Relaxed point defects in CaGa2O4 (P21/c)

Each is one defect in a periodic cell, named by the atoms that it adds and removes. Nearby atoms may have rearranged, and its site needn't be the most stable one. Unless it was free, the lattice is the bulk crystal's, which may come from another functional.

Ga in place of one O atom (Ca16Ga33O63, charge -2, atomic moments summing to 0.5 μB), loosely relaxed in r2SCAN:
112
Lattice="7.9676 -8.8062 -0.0122 -7.9676 -8.8062 0.0122 -7.0864 0 -10.5387" pbc="T T T"
O -13.55 -8.292 -10.177
O -4.85 -5.124 -10.159
O -4.884 -13.962 -10.127
O -5.607 -8.198 -10.063
O -11.251 -10.281 -9.961
O -3.36 -10.356 -9.769
O -6.157 -11.04 -9.727
O -6.125 -2.19 -9.641
Ga -9.604 -9.628 -9.412
Ga -1.728 -9.6 -9.349
Ga -9.068 -12.675 -9.162
Ga -12.828 -9.748 -9.196
Ga -4.994 -9.72 -9.2
Ga -9.088 -3.838 -9.181
Ca -7.239 -15.722 -9.072
Ga -5.8 -12.737 -9.124
Ca -7.281 -6.879 -9.132
Ga -5.785 -3.935 -9.142
Ca -11.445 -6.662 -8.908
Ca -3.593 -6.724 -8.82
O -7.455 -13.442 -8.667
O -7.468 -4.583 -8.696
O -9.485 -8.021 -8.486
O -1.48 -8.012 -8.436
O -9.116 -11.017 -8.289
O -1.127 -10.996 -8.287
O -2.259 -13.696 -8.196
O -2.27 -4.927 -8.243
O -5.465 -15.435 -7.562
O -12.28 -9.31 -7.496
O -4.387 -9.204 -7.517
O -5.61 -6.547 -7.519
O -5.087 -12.446 -7.429
O -5.106 -3.618 -7.419
O -7.169 -9.052 -7.218
O 0.858 -9.028 -7.133
Ca -3.16 -11.1 -6.851
Ca 0.67 -11.368 -6.758
Ga -8.828 -8.357 -6.765
Ca -3.043 -2.382 -6.797
Ca -7.324 -11.377 -6.717
Ga -0.823 -8.352 -6.718
Ga -5.64 -8.185 -6.608
Ga 2.457 -8.233 -6.605
Ga -1.68 -14.163 -6.5
Ga -4.883 -14.019 -6.458
Ga -1.769 -5.395 -6.5
Ga -4.927 -5.168 -6.404
O -8.466 -6.698 -6.077
O -3.383 -6.216 -6.095
O -3.302 -14.867 -5.961
O -0.52 -6.676 -6.046
O -1.147 -3.795 -5.794
O -1.029 -12.605 -5.729
O -9.714 -9.515 -5.68
O -1.757 -9.548 -5.691
O -5.98 -10.762 -4.954
O -3.668 -3.681 -5.038
O -5.844 -13.89 -4.905
O -3.65 -12.175 -4.903
O 2.542 -7.982 -4.791
O -5.678 -7.913 -4.786
O -5.955 -5.049 -4.845
O 1.697 -10.887 -4.664
Ga -2 -12.428 -4.146
Ga -5.236 -3.487 -4.1
Ga -5.364 -12.288 -3.996
Ca -7.569 -6.431 -3.982
Ca 0.444 -6.367 -3.964
Ga -1.94 -3.658 -4.05
Ga -1.578 -9.335 -3.881
Ga -6.291 -9.387 -3.812
Ga -9.688 -9.296 -3.845
Ga 1.771 -9.295 -3.759
Ca -3.993 -6.478 -3.846
Ca -3.957 -15.059 -3.723
O 0.06 -8.654 -3.376
O -7.98 -8.784 -3.255
O -2.466 -2.037 -3.262
O -1.699 -14.026 -3.236
O -2.097 -5.349 -3.189
O -2.696 -16.797 -2.975
O -1.658 -10.993 -3.031
O -2.768 -8.259 -2.976
Ga 0.372 -3.483 -2.676
O -4.402 -12.909 -2.402
O 2.103 -6.578 -2.264
O -4.831 -3.819 -2.342
O -5.923 -6.55 -2.247
O -5.501 -9.519 -2.108
O 2.333 -9.582 -2.002
O 0.41 -12.872 -1.698
Ga -1.227 -13.684 -1.466
Ca -3.543 -10.95 -1.536
Ga -1.245 -4.822 -1.515
Ga 2.024 -4.82 -1.472
Ga 2.013 -13.709 -1.398
Ca 4.298 -10.954 -1.381
Ca 0.099 -10.615 -1.331
Ga -2.202 -7.784 -1.269
Ga 5.649 -7.77 -1.211
Ga -5.389 -7.93 -1.149
Ga 2.43 -7.937 -1.095
Ca 0.277 -1.163 -1.044
O -1.024 -6.515 -0.721
O -1.077 -15.336 -0.649
O -1.682 -9.423 -0.51
O 6.162 -9.424 -0.479
O -3.81 -7.379 -0.451
O -2.115 -12.444 -0.429
O -2.402 -3.825 -0.406
O 4.063 -7.51 -0.35

Ga in place of one Ca atom (Ca15Ga33O64, charge +1), relaxed in r2SCAN:
112
Lattice="7.9676 -8.8062 -0.0122 -7.9676 -8.8062 0.0122 -7.0864 0 -10.5387" pbc="T T T"
O -11.314 -10.292 -10.082
O -13.616 -8.33 -10.119
O -5.497 -8.225 -10.101
O -5.038 -5.222 -10.123
O -4.666 -14.013 -10.021
O -3.303 -10.229 -10.001
O -6.191 -2.346 -9.772
O -6.081 -11.131 -9.721
Ga -1.661 -9.668 -9.379
Ga -9.769 -9.617 -9.351
Ga -12.931 -9.862 -9.313
Ga -4.922 -9.789 -9.272
Ga -9.003 -12.666 -9.187
Ca -7.19 -6.965 -9.167
Ga -9.132 -3.92 -9.188
Ca -7.263 -15.849 -9.133
Ga -5.731 -12.799 -9.056
Ga -11.39 -6.543 -9.051
Ga -5.894 -4.003 -9.056
Ca -3.539 -6.7 -9.009
O -7.405 -13.522 -8.723
O -7.564 -4.686 -8.596
O -1.541 -8.057 -8.453
O -9.904 -7.981 -8.385
O -2.316 -13.973 -8.325
O -1.245 -11.101 -8.274
O -9.159 -11.017 -8.297
O -2.251 -4.911 -8.288
O -4.932 -15.529 -7.711
O -5.493 -6.629 -7.557
O -4.442 -0.8 -7.577
O -4.502 -9.41 -7.512
O -5.045 -12.478 -7.354
O -5.18 -3.678 -7.359
O -7.288 -8.911 -7.335
O 0.871 -8.9 -7.238
Ga -8.954 -8.286 -6.767
Ca -3.104 -2.449 -6.849
Ca 0.62 -11.286 -6.738
Ca -7.425 -11.248 -6.69
Ca -3.123 -11.033 -6.713
Ga -5.665 -8.259 -6.673
Ga -0.815 -8.282 -6.729
Ga 2.575 -8.329 -6.717
Ga -1.735 -5.342 -6.558
Ga -4.865 -14.078 -6.453
Ga -1.701 -14.145 -6.52
Ga -5.027 -5.257 -6.409
O -0.479 -6.592 -6.118
O -8.53 -6.672 -6.012
O -3.359 -5.877 -5.877
O -1.166 -12.517 -5.806
O -1.157 -3.764 -5.751
O -3.273 -14.481 -5.656
O -9.663 -9.588 -5.696
O -1.742 -9.442 -5.661
O -5.843 -13.85 -4.888
O -5.517 -8.006 -4.858
O 2.651 -8.04 -4.913
O -5.88 -5.05 -4.773
O -3.7 -2.998 -4.747
O -3.628 -11.638 -4.57
O -6.459 -10.939 -4.6
O 1.479 -10.919 -4.597
Ga -1.965 -12.352 -4.122
Ga -5.29 -12.261 -4.077
Ga -2.062 -3.574 -4.134
Ca 0.331 -6.195 -3.968
Ga -5.332 -3.427 -4.027
Ga -9.53 -9.342 -3.882
Ga 1.701 -9.244 -3.858
Ca -7.582 -6.372 -3.896
Ga -6.249 -9.312 -3.782
Ga -1.559 -9.267 -3.832
Ca -3.975 -6.485 -3.767
Ca -3.97 -15.241 -3.638
O 0.057 -8.453 -3.516
O -7.913 -8.628 -3.321
O -1.764 -13.949 -3.189
O -1.93 -5.2 -3.228
O -1.49 -10.935 -2.993
O 5.247 -8.247 -2.983
O -1.619 -2.181 -3.004
O -2.78 -8.251 -2.826
O -4.802 -12.745 -2.339
O 1.979 -6.585 -2.294
O -4.738 -3.866 -2.311
O -5.838 -6.593 -2.202
O -5.545 -9.586 -2.077
O 2.338 -9.578 -2.123
O 0.361 -4.138 -1.897
O 0.517 -12.953 -1.639
Ca -3.543 -10.937 -1.63
Ca 4.405 -10.839 -1.577
Ga -1.3 -4.847 -1.501
Ga -1.166 -13.685 -1.435
Ga 1.948 -4.945 -1.397
Ca 0.094 -1.833 -1.36
Ga 2.136 -13.757 -1.326
Ca 0.091 -10.674 -1.249
Ga 2.469 -7.98 -1.177
Ga 5.75 -7.832 -1.242
Ga -5.51 -8.016 -1.072
Ga -2.286 -7.786 -1.102
O -1.016 -15.359 -0.701
O 4.102 -7.311 -0.607
O -1.137 -6.458 -0.64
O -2.066 -12.409 -0.457
O 6.294 -9.432 -0.461
O -2.203 -3.644 -0.442
O -1.636 -9.326 -0.316
O -3.935 -7.338 -0.233

Ga in place of one Ca atom (Ca15Ga33O64, charge -1), relaxed in r2SCAN:
112
Lattice="7.9676 -8.8062 -0.0122 -7.9676 -8.8062 0.0122 -7.0864 0 -10.5387" pbc="T T T"
O -13.675 -8.354 -10.25
O -4.908 -13.978 -10.097
O -5.461 -8.207 -10.09
O -4.966 -5.211 -10.089
O -3.249 -10.265 -10.022
O -11.195 -10.112 -10.02
O -6.072 -11.084 -9.811
O -5.985 -2.292 -9.814
Ga -9.529 -9.612 -9.394
Ga -1.623 -9.634 -9.405
Ga -4.876 -9.793 -9.314
Ga -12.835 -9.707 -9.289
Ca -7.202 -15.755 -9.195
Ga -9.101 -12.688 -9.163
Ca -7.154 -6.875 -9.222
Ga -9.07 -3.853 -9.179
Ga -5.822 -12.751 -9.073
Ga -11.414 -6.591 -9.087
Ga -5.789 -3.927 -9.056
Ca -3.54 -6.767 -8.984
O -7.492 -13.461 -8.715
O -7.469 -4.616 -8.659
O -9.095 -8.058 -8.516
O -1.477 -8.025 -8.477
O -2.303 -13.744 -8.309
O -9.14 -11.047 -8.276
O -1.156 -11.026 -8.286
O -2.304 -4.968 -8.242
O -4.299 -9.347 -7.607
O -5.496 -6.681 -7.519
O -4.48 -0.693 -7.515
O -5.797 -15.443 -7.398
O -5.191 -12.436 -7.337
O -5.15 -3.67 -7.319
O 0.789 -9.123 -7.058
O -7.062 -9.165 -6.921
Ca -3.111 -11.172 -6.821
Ca -3.111 -2.338 -6.809
Ca 0.573 -11.383 -6.653
Ga -8.713 -8.353 -6.728
Ga -0.845 -8.353 -6.734
Ga 2.409 -8.301 -6.654
Ga -1.826 -14.219 -6.566
Ca -7.397 -11.398 -6.6
Ga -5.467 -8.321 -6.616
Ga -1.791 -5.388 -6.505
Ga -5.094 -14.074 -6.43
Ga -5.058 -5.276 -6.401
O -8.589 -6.676 -5.983
O -0.651 -6.703 -5.959
O -3.442 -14.55 -5.767
O -1.234 -12.607 -5.787
O -3.417 -5.848 -5.79
O -1.774 -9.561 -5.706
O -9.689 -9.546 -5.714
O -1.208 -3.79 -5.749
O -5.95 -13.813 -4.784
O -5.281 -8.071 -4.814
O 2.621 -8.077 -4.832
O -5.938 -5.032 -4.789
O -3.717 -11.69 -4.674
O -3.693 -2.928 -4.673
O -6.54 -10.959 -4.469
O 1.432 -10.973 -4.516
Ga -2.081 -12.381 -4.149
Ga -2.041 -3.55 -4.112
Ga -5.334 -12.25 -3.995
Ga -5.329 -3.451 -4.015
Ga -9.496 -9.318 -3.907
Ga -1.569 -9.335 -3.902
Ca -7.698 -6.26 -3.868
Ca 0.3 -6.294 -3.893
Ga -6.225 -9.277 -3.806
Ga 1.714 -9.298 -3.823
Ca -3.999 -15.277 -3.707
Ca -3.983 -6.462 -3.662
O 0.053 -8.584 -3.411
O -7.889 -8.547 -3.413
O -1.928 -13.976 -3.2
O -1.899 -5.161 -3.198
O -1.578 -10.991 -3.026
O -2.719 -8.246 -2.962
O 5.26 -8.243 -3.001
O -1.558 -2.148 -3.01
O -4.759 -12.694 -2.279
O -5.971 -6.572 -2.261
O 2.019 -6.57 -2.264
O -4.781 -3.88 -2.294
O -5.524 -9.559 -2.097
O 2.381 -9.594 -2.091
O 0.392 -12.946 -1.844
O 0.422 -4.099 -1.837
Ca 4.448 -10.873 -1.593
Ca -3.531 -10.843 -1.575
Ga -1.283 -13.651 -1.472
Ga -1.233 -4.839 -1.477
Ga 1.997 -13.743 -1.374
Ca 0.137 -10.656 -1.405
Ga 2.003 -4.926 -1.363
Ga 5.768 -7.828 -1.267
Ca 0.195 -1.769 -1.343
Ga 2.496 -7.982 -1.172
Ga -2.203 -7.805 -1.231
Ga -5.469 -7.956 -1.122
O -1.033 -15.32 -0.758
O -0.97 -6.521 -0.788
O 4.13 -7.353 -0.574
O -3.839 -7.19 -0.607
O -1.624 -9.423 -0.522
O 6.326 -9.423 -0.493
O -2.187 -12.442 -0.433
O -2.137 -3.625 -0.448
